Relaxed structures from a DFT study of one NO molecule in hydrogenated amorphous silicon carbide (SiC:H) with 42% H (modelled as Si40C44H60)

They can include metastable forms, forms that only their symmetry keeps from distorting, and reference structures, such as a clean host or a free molecule. Many lattices were held, and may come from another functional. Learned potentials proposed many of the starting structures, and made any amorphous part.

A cell of the film with one added NO (44 C, 60 H, 1 N, 1 O and 40 Si atoms, net moment 1 μB), relaxed in r2SCAN+rVV10:
146
Lattice="11.5108 0.0147 0.3365 0.017 11.3964 0.351 0.337 0.3487 11.2962" pbc="T T T"
C 2.86 0.764 0.272
H 0.627 6.467 0.255
H 7.391 1.238 0.376
Si 1.098 1.455 0.43
H 10.19 3.813 0.444
H 6.623 8.063 0.532
H 8.888 6.195 0.609
C 4.551 3.424 0.709
C 8.004 0.488 0.926
C 11.127 0.321 1.003
Si 10.315 8.076 0.961
H 5.344 10.137 1.106
Si 9.584 1.475 1.234
H 3.741 3.996 1.171
H 6.871 5.383 1.44
H 5.155 2.975 1.504
C 9.402 6.569 1.504
Si 1.655 8.911 1.698
H 10.156 5.806 1.754
C 1.04 2.524 1.979
H 1.783 3.335 2.001
C 5.242 10.504 2.135
H 1.922 5.682 2.239
Si 3.561 11.423 2.244
Si 6.723 0.141 2.3
H 4.729 6.697 2.306
H 11.569 3.011 2.441
H 6.666 8.429 2.384
C 11.212 8.899 2.436
H 6.216 1.527 2.543
H 7.75 4.266 2.467
C 7.146 5.184 2.486
H 9.624 1.984 2.637
Si 2.315 7.041 2.703
H 8.249 8.984 2.776
Si 8.268 6.634 2.945
C 2.746 9.862 2.913
Si 11.009 10.683 2.864
H 6.225 4.968 3.021
H 3.761 2.255 3.078
C 4.177 7.2 3.114
C 7.449 8.308 3.14
Si 4.416 9.115 3.211
C 3.337 1.262 3.268
H 9.629 10.856 3.364
Si 1.49 1.475 3.534
H 11.388 4.964 3.814
C 0.629 11.175 4.012
H 3.825 0.869 4.168
C 1.222 7.728 4.181
Si 10.86 8.093 4.205
H 4.097 4.8 4.304
H 1.874 5.069 4.31
C 7.296 10.996 4.372
C 9.367 6.643 4.462
Si 1.797 9.704 4.485
H 8.336 11.292 4.507
H 0.611 3.422 4.629
H 6.683 0.228 4.7
Si 4.499 6.189 4.701
Si 6.91 9.195 4.733
H 8.539 3.711 4.758
H 6.444 4.779 4.944
Si 10.446 5.244 4.939
C 5.062 9.263 4.949
C 1.223 2.616 5.047
H 10.001 2.761 5.023
H 9.779 0.44 5.075
H 2.212 3.079 5.182
Si 1.585 6.21 5.2
C 9.48 3.676 5.322
C 6.259 5.764 5.388
H 4.785 8.3 5.409
H 4.523 0.353 5.814
Si 7.968 6.574 5.819
C 10.579 9.169 5.767
Si 11.001 11.047 5.759
C 3.183 6.615 6.07
C 7.556 8.314 6.285
H 5.952 5.51 6.417
C 11.473 5.933 6.404
C 2.511 9.832 6.383
Si 4.395 10.277 6.357
H 8.258 11.482 6.523
Si 0.593 2.143 6.77
H 3.409 5.889 6.867
Si 9.064 9.155 6.897
Si 11.384 7.796 6.981
Si 2.302 8.06 6.986
C 11.542 0.358 7.058
Si 9.172 3.78 7.155
C 8.43 5.532 7.396
C 8.472 10.904 7.425
H 5.382 7.146 7.542
H 8.134 2.82 7.632
Si 0.264 4.925 7.612
H 1.72 4.616 7.71
H 7.423 5.239 7.749
Si 6.377 8.226 7.745
H 3.8 0.425 7.917
H 6.381 1.053 7.925
C 5.491 9.861 7.868
Si 1.531 10.797 7.851
C 10.808 3.349 8.008
C 10.005 8.087 8.226
Si 6.882 11.046 8.422
Si 9.975 11.406 8.413
C 2.854 0.334 8.468
H 4.384 3.356 8.511
Si 2.18 2.09 8.581
Si 8.879 6.726 8.777
C 2.698 7.799 8.794
H 4.859 9.838 8.767
H 2.553 6.719 8.948
H 3.766 7.991 8.947
H 11.51 5.783 9.138
C 3.567 3.196 9.229
C 7.331 7.655 9.289
Si 10.415 9.441 9.438
C 0.649 10.062 9.399
H 3.142 4.18 9.473
C 9.93 0.891 9.671
Si 10.684 2.611 9.767
H 6.655 6.929 9.768
C 0.914 2.026 9.918
H 9.363 5.961 9.96
Si 1.677 8.69 10.09
C 7.239 10.664 10.2
H 5.572 1.751 10.402
H 4.778 10.916 10.448
H 11.451 6.995 10.48
Si 7.707 8.906 10.642
Si 3.342 11.176 10.591
Si 4.32 2.454 10.816
H 6.381 11.035 10.76
Si 11.595 11.702 10.767
C 0.481 7.559 10.904
Si 8.79 11.233 11.048
C 9.5 9.414 11.101
H 8.905 3.672 11.22
N 3.576 6.541 11.201
O 4.723 6.784 11.195
C 9.943 3.327 11.332
C 2.738 9.56 11.307
H 5.532 4.476 11.466
H 3.681 9.016 11.486

A cell of the film with one added NO (44 C, 60 H, 1 N, 1 O and 40 Si atoms, net moment 1 μB), relaxed in r2SCAN+rVV10:
146
Lattice="11.5108 0.0147 0.3365 0.017 11.3964 0.351 0.337 0.3487 11.2962" pbc="T T T"
C 2.859 0.76 0.271
H 0.636 6.472 0.255
H 7.389 1.24 0.377
Si 1.098 1.455 0.429
H 10.187 3.815 0.444
H 6.625 8.066 0.533
H 8.888 6.194 0.609
C 4.579 3.398 0.713
C 8.002 0.49 0.926
C 11.125 0.323 1.002
Si 10.316 8.076 0.961
H 5.343 10.138 1.105
Si 9.582 1.477 1.234
H 3.783 3.964 1.205
H 6.866 5.386 1.443
H 5.2 2.933 1.486
C 9.403 6.569 1.504
Si 1.653 8.912 1.697
H 10.157 5.807 1.754
C 1.042 2.526 1.977
H 1.785 3.336 1.998
C 5.241 10.504 2.134
H 1.898 5.695 2.234
Si 3.559 11.423 2.244
Si 6.723 0.138 2.301
H 4.719 6.69 2.301
H 11.571 3.013 2.437
H 6.662 8.424 2.385
C 11.209 8.901 2.435
H 7.757 4.266 2.457
C 7.149 5.182 2.486
H 6.218 1.524 2.55
H 9.624 1.987 2.637
Si 2.298 7.046 2.712
H 8.245 8.982 2.774
Si 8.269 6.633 2.945
C 2.744 9.864 2.913
Si 11.007 10.684 2.863
H 6.233 4.959 3.025
H 3.761 2.257 3.075
C 4.167 7.199 3.107
C 7.446 8.305 3.139
Si 4.412 9.115 3.208
C 3.336 1.264 3.266
H 9.627 10.859 3.362
Si 1.489 1.477 3.532
H 11.388 4.967 3.816
C 0.626 11.178 4.011
H 3.825 0.872 4.166
C 1.218 7.733 4.185
Si 10.857 8.096 4.206
H 4.093 4.8 4.303
H 1.871 5.076 4.311
C 7.296 10.992 4.372
C 9.366 6.645 4.463
Si 1.793 9.706 4.484
H 8.337 11.287 4.508
H 0.613 3.425 4.629
H 6.684 0.225 4.701
Si 4.495 6.189 4.698
Si 6.907 9.192 4.732
H 8.539 3.714 4.757
H 6.441 4.78 4.946
Si 10.446 5.247 4.941
C 5.06 9.26 4.946
C 1.223 2.619 5.046
H 10.001 2.764 5.023
H 9.777 0.444 5.075
H 2.213 3.08 5.181
Si 1.582 6.217 5.204
C 9.48 3.679 5.323
C 6.255 5.767 5.386
H 4.781 8.298 5.408
H 4.526 0.353 5.809
Si 7.966 6.575 5.819
C 10.575 9.172 5.768
Si 10.999 11.05 5.758
C 3.183 6.621 6.069
C 7.553 8.314 6.285
H 5.948 5.517 6.416
C 11.472 5.937 6.407
C 2.509 9.836 6.38
Si 4.394 10.278 6.354
H 8.256 11.484 6.523
Si 0.593 2.146 6.77
H 3.41 5.896 6.867
Si 9.061 9.156 6.897
Si 11.384 7.801 6.984
Si 2.305 8.067 6.989
C 11.539 0.361 7.057
Si 9.171 3.782 7.155
C 8.428 5.533 7.395
C 8.47 10.905 7.425
H 5.38 7.146 7.546
H 8.133 2.821 7.632
Si 0.264 4.927 7.613
H 1.719 4.619 7.71
H 7.421 5.241 7.749
Si 6.374 8.227 7.745
Si 1.53 10.801 7.848
H 3.8 0.425 7.917
H 6.379 1.054 7.924
C 5.489 9.862 7.866
C 10.807 3.352 8.008
C 10.002 8.089 8.227
Si 6.879 11.047 8.421
Si 9.973 11.409 8.412
C 2.854 0.334 8.469
H 4.376 3.374 8.517
Si 2.179 2.09 8.581
Si 8.878 6.728 8.777
C 2.697 7.814 8.789
H 4.857 9.838 8.764
H 2.551 6.738 8.96
H 3.762 8.003 8.965
H 11.511 5.783 9.141
C 3.561 3.201 9.234
C 7.33 7.658 9.29
Si 10.412 9.444 9.437
C 0.646 10.069 9.398
H 3.124 4.179 9.482
C 9.927 0.893 9.67
Si 10.683 2.614 9.767
H 6.656 6.93 9.771
C 0.913 2.028 9.917
H 9.361 5.961 9.96
Si 1.672 8.696 10.083
C 7.238 10.665 10.199
H 5.564 1.739 10.378
H 4.777 10.906 10.448
H 11.453 6.99 10.483
Si 7.706 8.908 10.642
Si 3.342 11.17 10.591
Si 4.322 2.446 10.812
H 6.38 11.036 10.761
Si 11.592 11.705 10.766
C 0.483 7.559 10.902
Si 8.789 11.236 11.048
C 9.5 9.415 11.101
H 8.903 3.673 11.219
O 3.653 6.411 11.208
N 4.742 6.834 11.204
C 9.941 3.329 11.332
C 2.736 9.552 11.306
H 5.552 4.46 11.472
H 3.678 8.999 11.473

A cell of the film with one added NO (44 C, 60 H, 1 N, 1 O and 40 Si atoms, net moment 1 μB), relaxed in r2SCAN+rVV10:
146
Lattice="11.5108 0.0147 0.3365 0.017 11.3964 0.351 0.337 0.3487 11.2962" pbc="T T T"
H 0.669 6.477 0.243
C 2.859 0.794 0.253
H 7.401 1.233 0.332
Si 1.092 1.467 0.411
H 6.619 8.048 0.497
C 4.088 3.773 0.55
H 3.15 4.338 0.582
H 8.929 6.185 0.575
C 8.009 0.488 0.893
Si 10.34 8.074 0.935
C 11.129 0.328 0.976
H 5.343 10.156 1.07
Si 9.584 1.479 1.204
H 6.94 5.337 1.378
C 9.432 6.564 1.474
H 4.434 3.615 1.576
H 10.185 5.805 1.737
Si 1.675 8.927 1.668
C 1.029 2.528 1.965
H 1.764 3.344 1.996
C 5.243 10.516 2.102
H 1.9 5.717 2.172
H 4.698 6.696 2.233
Si 3.565 11.438 2.222
Si 6.721 0.157 2.263
H 6.675 8.431 2.35
H 11.554 3.003 2.436
C 7.166 5.179 2.441
C 11.225 8.91 2.405
H 6.207 1.551 2.482
H 7.756 4.252 2.487
H 9.619 1.989 2.606
Si 2.307 7.058 2.67
H 8.26 8.988 2.734
Si 11.015 10.689 2.839
H 6.22 4.999 2.945
Si 8.284 6.635 2.905
C 2.754 9.877 2.892
H 3.765 2.268 3.067
C 4.176 7.207 3.058
C 7.463 8.31 3.1
C 3.342 1.273 3.249
Si 4.421 9.121 3.172
H 9.635 10.863 3.34
Si 1.491 1.477 3.513
H 11.396 4.966 3.782
C 0.636 11.176 3.989
H 3.825 0.873 4.149
H 4.112 4.816 4.241
C 1.23 7.732 4.153
Si 10.872 8.097 4.177
H 1.883 5.078 4.262
C 7.293 11.005 4.332
C 9.379 6.648 4.427
Si 1.802 9.698 4.462
H 8.329 11.315 4.476
H 0.621 3.429 4.607
Si 4.512 6.203 4.647
H 6.671 0.226 4.661
H 8.545 3.71 4.726
Si 6.921 9.201 4.693
H 6.482 4.826 4.853
Si 10.455 5.246 4.907
C 5.073 9.252 4.912
C 1.227 2.619 5.025
H 10.01 2.763 4.988
H 9.783 0.434 5.051
H 2.219 3.076 5.165
Si 1.595 6.212 5.164
C 9.488 3.678 5.287
C 6.274 5.792 5.325
H 4.807 8.284 5.367
N 6.006 2.489 5.59
C 10.592 9.167 5.745
Si 11.008 11.045 5.733
H 4.508 0.326 5.769
Si 7.979 6.587 5.778
O 4.961 2.879 5.931
C 3.197 6.608 6.032
C 7.569 8.325 6.25
H 5.968 5.496 6.343
Si 4.399 10.259 6.324
C 11.486 5.928 6.373
C 2.518 9.812 6.362
H 8.262 11.486 6.499
Si 0.595 2.14 6.742
H 3.43 5.866 6.813
Si 9.075 9.157 6.872
C 11.55 0.353 7.031
Si 11.398 7.79 6.96
Si 2.327 8.041 6.979
Si 9.175 3.781 7.118
C 8.43 5.534 7.354
C 8.478 10.907 7.401
H 5.397 7.144 7.49
H 8.136 2.821 7.598
Si 0.267 4.922 7.583
H 1.723 4.616 7.701
H 7.42 5.242 7.699
Si 6.387 8.225 7.706
C 5.499 9.858 7.838
Si 1.539 10.788 7.822
H 3.799 0.426 7.882
H 6.389 1.05 7.93
C 10.809 3.347 7.977
C 10.01 8.081 8.201
C 2.856 0.325 8.437
H 4.485 3.06 8.406
Si 6.89 11.038 8.4
Si 9.985 11.403 8.387
Si 2.186 2.081 8.542
Si 8.879 6.719 8.744
H 4.862 9.83 8.734
C 2.731 7.791 8.788
H 2.57 6.719 8.978
H 3.799 7.97 8.96
C 3.649 3.12 9.114
H 11.499 5.782 9.105
H 3.372 4.179 9.202
C 7.33 7.65 9.258
Si 10.425 9.435 9.413
C 0.66 10.062 9.377
C 9.941 0.888 9.645
Si 10.689 2.613 9.738
H 6.643 6.93 9.735
C 0.925 2.041 9.89
H 9.357 5.948 9.925
Si 1.707 8.705 10.064
C 7.253 10.654 10.176
H 4.812 11.017 10.415
H 11.505 6.995 10.456
Si 7.716 8.896 10.614
Si 3.365 11.205 10.565
H 5.638 1.984 10.681
H 6.398 11.026 10.741
Si 11.607 11.708 10.74
Si 4.262 2.554 10.831
C 0.522 7.565 10.886
Si 8.804 11.226 11.023
C 9.511 9.402 11.076
H 8.905 3.67 11.186
C 9.944 3.329 11.301
H 5.168 4.755 11.343
C 2.783 9.569 11.276
H 3.716 8.997 11.446
H 10.524 4.166 11.708

A cell of the film with one added NO (44 C, 60 H, 1 N, 1 O and 40 Si atoms, net moment 1 μB), relaxed in r2SCAN+rVV10:
146
Lattice="11.5108 0.0147 0.3365 0.017 11.3964 0.351 0.337 0.3487 11.2962" pbc="T T T"
H 0.669 6.476 0.24
C 2.86 0.793 0.252
H 7.401 1.233 0.331
Si 1.093 1.467 0.409
H 6.62 8.047 0.496
C 4.136 3.751 0.564
H 3.202 4.316 0.65
H 8.928 6.186 0.574
C 8.01 0.488 0.892
Si 10.34 8.075 0.934
C 11.13 0.327 0.975
H 5.343 10.156 1.07
Si 9.584 1.478 1.203
H 6.943 5.337 1.377
C 9.431 6.565 1.474
H 4.528 3.57 1.569
H 10.184 5.805 1.736
Si 1.674 8.927 1.667
C 1.03 2.528 1.963
H 1.767 3.344 1.995
C 5.243 10.516 2.101
H 1.902 5.717 2.17
H 4.698 6.697 2.232
Si 3.565 11.438 2.221
Si 6.721 0.157 2.262
H 6.682 8.441 2.347
H 11.556 3.005 2.433
C 7.165 5.181 2.442
C 11.224 8.91 2.405
H 6.207 1.551 2.48
H 7.752 4.253 2.493
H 9.62 1.988 2.606
Si 2.307 7.058 2.669
H 8.267 8.989 2.741
Si 11.015 10.689 2.838
H 6.216 5.006 2.943
Si 8.283 6.637 2.905
C 2.754 9.877 2.891
H 3.762 2.269 3.065
C 4.176 7.207 3.057
C 7.465 8.314 3.1
C 3.341 1.274 3.247
Si 4.421 9.121 3.172
H 9.635 10.864 3.338
Si 1.49 1.477 3.511
H 11.394 4.964 3.781
C 0.635 11.176 3.987
H 3.825 0.875 4.147
H 4.112 4.816 4.237
C 1.229 7.732 4.152
Si 10.872 8.097 4.176
H 1.881 5.077 4.261
C 7.293 11.007 4.332
C 9.378 6.648 4.426
Si 1.802 9.698 4.461
H 8.33 11.314 4.474
H 0.61 3.425 4.604
Si 4.511 6.202 4.646
H 6.673 0.229 4.662
H 8.539 3.713 4.73
Si 6.921 9.202 4.693
H 6.479 4.825 4.85
Si 10.453 5.245 4.906
C 5.073 9.252 4.911
C 1.223 2.62 5.022
H 10.002 2.763 4.985
H 9.783 0.435 5.051
H 2.211 3.083 5.159
Si 1.594 6.212 5.163
C 9.484 3.678 5.287
C 6.273 5.79 5.324
H 4.808 8.283 5.365
N 5.968 2.491 5.629
C 10.592 9.167 5.744
Si 11.008 11.045 5.732
H 4.512 0.325 5.766
Si 7.978 6.587 5.778
O 4.918 2.891 5.943
C 3.197 6.606 6.03
C 7.569 8.325 6.25
H 5.967 5.494 6.341
Si 4.399 10.259 6.322
C 11.484 5.928 6.371
C 2.518 9.813 6.361
H 8.262 11.486 6.498
Si 0.594 2.14 6.741
H 3.43 5.865 6.812
Si 9.075 9.157 6.87
C 11.55 0.353 7.031
Si 11.397 7.79 6.959
Si 2.327 8.041 6.978
Si 9.174 3.781 7.117
C 8.43 5.534 7.354
C 8.478 10.907 7.4
H 5.397 7.144 7.489
H 8.135 2.821 7.598
Si 0.267 4.922 7.581
H 1.722 4.615 7.695
H 7.42 5.242 7.7
Si 6.386 8.225 7.706
C 5.498 9.858 7.837
Si 1.54 10.789 7.821
H 3.8 0.427 7.881
H 6.388 1.049 7.93
C 10.808 3.347 7.976
C 10.009 8.081 8.2
C 2.857 0.328 8.436
H 4.469 3.118 8.416
Si 6.89 11.038 8.399
Si 9.985 11.403 8.386
Si 2.185 2.083 8.542
Si 8.879 6.72 8.743
H 4.862 9.83 8.733
C 2.731 7.792 8.786
H 2.572 6.72 8.977
H 3.799 7.974 8.959
C 3.632 3.136 9.126
H 11.502 5.782 9.104
H 3.326 4.185 9.241
C 7.33 7.65 9.257
Si 10.425 9.435 9.412
C 0.66 10.062 9.375
C 9.94 0.887 9.644
Si 10.688 2.613 9.737
H 6.644 6.929 9.734
C 0.923 2.039 9.889
H 9.358 5.948 9.925
Si 1.706 8.705 10.063
C 7.252 10.654 10.175
H 4.81 11.01 10.414
H 11.503 6.995 10.455
H 5.634 1.963 10.646
Si 7.716 8.896 10.614
Si 3.365 11.205 10.564
H 6.398 11.027 10.74
Si 11.606 11.708 10.739
Si 4.268 2.548 10.828
C 0.521 7.565 10.885
Si 8.803 11.226 11.022
C 9.511 9.402 11.075
H 8.905 3.669 11.185
C 9.944 3.328 11.3
H 5.194 4.741 11.336
C 2.782 9.569 11.274
H 3.714 8.996 11.445
H 10.524 4.165 11.707

A cell of the film with one added NO (44 C, 60 H, 1 N, 1 O and 40 Si atoms, net moment 1 μB), relaxed in r2SCAN+rVV10:
146
Lattice="11.2553 -0.079 0.1815 -0.0796 11.4437 -0.0946 0.1815 -0.0948 11.2771" pbc="T T T"
Si 0.399 6.78 0.041
C 0.788 2.993 0.055
H 6.092 7.761 0.108
C 2.007 5.894 0.345
C 6.624 2.82 0.371
C 1.691 0.093 0.61
H 9.584 5.566 0.576
H 1.775 8.852 0.688
H 3.254 3.564 0.883
Si 7.897 1.584 1.007
Si 1.911 4.181 0.989
H 2.711 6.459 0.965
H 4.34 10.014 1.009
C 9.369 2.81 1.09
H 4.454 1.687 1.213
H 6.393 3.51 1.198
Si 8.838 7.984 1.165
Si 11.014 11.253 1.206
H 7.599 5.795 1.319
Si 11.006 2.044 1.569
C 10.7 7.644 1.557
C 8.034 9.68 1.628
H 8.987 3.67 1.657
H 6.972 9.425 1.764
H 11.222 8.54 1.901
C 7.836 6.621 2.002
C 4.191 1.416 2.237
Si 2.373 0.742 2.262
H 6.883 7.008 2.374
H 10.683 6.964 2.422
H 5.398 10.371 2.519
C 7.404 0.958 2.776
C 0.87 1.861 2.83
H 4.022 4.192 2.775
C 1.478 4.636 2.784
H 0.427 4.981 2.76
N 4.335 7.714 2.792
H 8.374 6.204 2.862
Si 5.544 0.345 3.046
C 10.437 10.803 2.989
Si 8.496 10.889 3.037
H 2.077 5.511 3.057
Si 4.293 2.889 3.428
H 8.562 3.416 3.539
O 3.568 7.923 3.647
H 9.662 8.155 3.828
H 2.114 10.078 3.79
C 2.02 11.168 3.767
Si 1.438 3.182 3.924
Si 0.367 0.513 4.009
Si 7.545 2.419 3.955
Si 10.149 9.461 4.341
C 5.866 3.123 4.359
H 6.057 5.895 4.35
H 6.973 8.207 4.633
C 2.995 2.464 4.707
C 5.03 0.326 4.876
C 8.635 10.403 4.875
Si 3.155 0.583 5.126
H 9.795 4.697 5.111
H 3.283 5.432 5.138
H 5.215 10.783 5.165
Si 5.728 4.763 5.259
H 0.873 8.578 5.367
Si 5.859 1.795 5.724
C 7.806 1.861 5.729
Si 7.611 9.076 5.665
Si 0.092 3.091 5.752
H 10.218 6.647 5.804
C 11.198 9.01 5.836
C 10.965 1.081 5.932
C 3.943 4.981 5.894
Si 9.1 0.493 6.102
C 9.886 4.167 6.065
H 0.224 9.991 6.208
Si 3.237 3.29 6.336
Si 8.274 3.457 6.647
H 4.411 8.309 6.551
H 4.002 5.703 6.714
H 6.224 10.96 6.652
C 6.813 4.752 6.798
H 10.157 4.925 6.808
Si 10.207 7.707 6.841
C 6.56 9.952 6.84
C 2.571 0.262 6.947
H 2.505 8.989 6.916
C 1.469 3.081 7.103
C 8.405 8.105 7.139
C 4.783 2.367 7.175
Si 1.026 1.225 7.279
H 2.801 7.143 7.516
Si 5.241 8.993 7.575
Si 7.3 6.497 7.735
C 8.769 0.046 7.898
H 0.179 6.101 7.85
Si 2.63 10.096 7.879
H 8.656 2.945 7.987
H 1.25 3.619 8.035
Si 3.976 0.876 8.067
Si 5.781 3.696 8.093
Si 7.872 9.85 8.123
H 7.921 0.691 8.194
H 2.368 5.737 8.421
C 10.972 6.957 8.404
H 10.476 9.781 8.439
C 4.394 10.488 8.414
H 9.583 0.34 8.55
C 2.724 6.774 8.546
C 5.921 7.526 8.64
H 8.397 4.482 8.731
H 6.76 2.915 8.889
C 0.497 0.856 9.068
C 8.202 5.503 9.054
H 3.017 2.674 9.181
Si 4.463 6.535 9.313
Si 1.196 7.697 9.258
H 10.841 1.357 9.441
C 4.816 4.698 9.35
C 1.592 9.557 9.379
H 3.842 4.224 9.507
Si 11.259 10.451 9.511
C 3.305 1.709 9.621
H 10.153 3.07 9.585
Si 9.679 6.352 9.693
C 7.166 9.952 9.931
H 7.569 5.421 9.951
Si 5.354 10.586 10.022
H 9.284 8.611 10.088
Si 7.007 8.115 10.177
H 4.113 1.952 10.317
H 5.348 4.523 10.298
H 5.559 0.56 10.509
Si 1.707 1.372 10.501
C 8.811 7.743 10.543
H 2.623 5.755 10.626
H 4.373 6.902 10.737
H 7.295 3.307 10.862
Si 10.583 3.522 10.936
C 10.495 5.355 11.039
H 4.467 8.606 11.141
Si 2.433 9.858 11.08
C 10.268 10.351 11.079
H 5.869 2.349 11.243
C 4.286 9.683 11.241
H 10.421 9.289 11.295
Si 8.379 10.656 11.298

A cell of the film with one added NO (44 C, 60 H, 1 N, 1 O and 40 Si atoms, net moment 1 μB), relaxed in r2SCAN+rVV10:
146
Lattice="11.2553 -0.079 0.1815 -0.0796 11.4437 -0.0946 0.1815 -0.0948 11.2771" pbc="T T T"
Si 0.399 6.78 0.041
C 0.789 2.993 0.054
H 6.092 7.762 0.106
C 2.007 5.894 0.344
C 6.626 2.821 0.372
C 1.693 0.093 0.609
H 9.584 5.566 0.575
H 1.776 8.852 0.687
H 3.255 3.564 0.883
Si 7.899 1.584 1.006
Si 1.912 4.181 0.989
H 2.711 6.461 0.962
H 4.342 10.008 1.007
C 9.371 2.81 1.091
H 4.457 1.686 1.212
H 6.395 3.509 1.199
Si 8.837 7.985 1.164
Si 11.016 11.253 1.205
H 7.6 5.794 1.32
Si 11.008 2.044 1.568
C 10.699 7.643 1.556
C 8.036 9.682 1.626
H 8.989 3.67 1.657
H 6.973 9.428 1.761
H 11.22 8.539 1.902
C 7.831 6.625 2.001
C 4.193 1.415 2.236
Si 2.376 0.742 2.26
H 6.874 7.009 2.367
H 10.683 6.963 2.421
H 5.402 10.371 2.518
C 7.406 0.958 2.775
C 0.872 1.86 2.828
H 4.023 4.191 2.773
C 1.478 4.635 2.783
H 0.428 4.979 2.76
H 8.364 6.212 2.867
O 4.227 7.769 2.858
Si 5.547 0.344 3.045
C 10.439 10.802 2.988
Si 8.498 10.889 3.036
H 2.076 5.511 3.059
Si 4.296 2.888 3.427
H 8.564 3.416 3.539
N 3.458 7.904 3.725
H 9.664 8.154 3.827
H 2.114 10.076 3.792
C 2.022 11.168 3.765
Si 1.44 3.181 3.923
Si 0.369 0.512 4.008
Si 7.547 2.418 3.954
Si 10.151 9.46 4.34
C 5.868 3.121 4.358
H 6.069 5.893 4.353
H 6.976 8.207 4.632
C 2.997 2.463 4.705
C 5.032 0.324 4.875
C 8.637 10.402 4.874
Si 3.157 0.582 5.125
H 9.796 4.696 5.11
H 3.284 5.431 5.135
H 5.216 10.781 5.164
Si 5.733 4.762 5.258
H 0.876 8.579 5.368
Si 5.861 1.794 5.723
C 7.808 1.86 5.729
Si 7.613 9.076 5.664
Si 0.094 3.09 5.751
H 10.221 6.646 5.802
C 11.2 9.01 5.835
C 10.966 1.081 5.931
C 3.946 4.982 5.891
Si 9.102 0.492 6.101
C 9.888 4.167 6.065
H 0.222 9.991 6.209
Si 3.239 3.289 6.334
H 4.413 8.309 6.549
Si 8.276 3.456 6.647
H 4.004 5.703 6.71
H 6.227 10.96 6.65
C 6.814 4.75 6.799
H 10.158 4.924 6.808
Si 10.209 7.706 6.839
C 6.562 9.951 6.839
C 2.572 0.261 6.945
H 2.508 8.988 6.914
C 1.472 3.081 7.102
C 8.407 8.103 7.138
C 4.784 2.367 7.174
Si 1.028 1.225 7.277
H 2.801 7.141 7.514
Si 5.243 8.994 7.573
Si 7.302 6.496 7.734
H 0.18 6.1 7.85
C 8.771 0.045 7.897
Si 2.632 10.096 7.878
H 8.658 2.943 7.987
H 1.252 3.619 8.034
Si 3.977 0.875 8.065
Si 5.783 3.694 8.093
Si 7.874 9.85 8.122
H 7.923 0.691 8.193
H 2.369 5.735 8.421
C 10.973 6.957 8.403
H 10.478 9.781 8.438
C 4.396 10.489 8.412
H 9.585 0.339 8.549
C 2.724 6.773 8.545
C 5.923 7.526 8.639
H 8.398 4.482 8.732
H 6.761 2.912 8.889
C 0.498 0.856 9.067
C 8.203 5.503 9.054
H 3.018 2.674 9.178
Si 4.464 6.534 9.311
Si 1.197 7.697 9.257
H 10.842 1.357 9.44
C 4.82 4.698 9.351
C 1.594 9.557 9.377
H 3.848 4.222 9.514
Si 11.261 10.451 9.51
C 3.307 1.709 9.62
H 10.154 3.07 9.585
Si 9.681 6.352 9.692
C 7.168 9.953 9.929
H 7.57 5.422 9.952
Si 5.356 10.588 10.02
H 9.286 8.61 10.087
Si 7.008 8.116 10.175
H 4.114 1.952 10.315
H 5.356 4.527 10.296
H 5.562 0.562 10.505
Si 1.708 1.372 10.5
C 8.812 7.743 10.542
H 2.622 5.754 10.624
H 4.373 6.902 10.735
H 7.297 3.309 10.863
Si 10.585 3.522 10.936
C 10.496 5.355 11.038
H 4.467 8.607 11.133
Si 2.436 9.858 11.078
C 10.27 10.351 11.078
H 5.871 2.351 11.243
C 4.288 9.685 11.238
H 10.422 9.289 11.294
Si 8.381 10.657 11.297
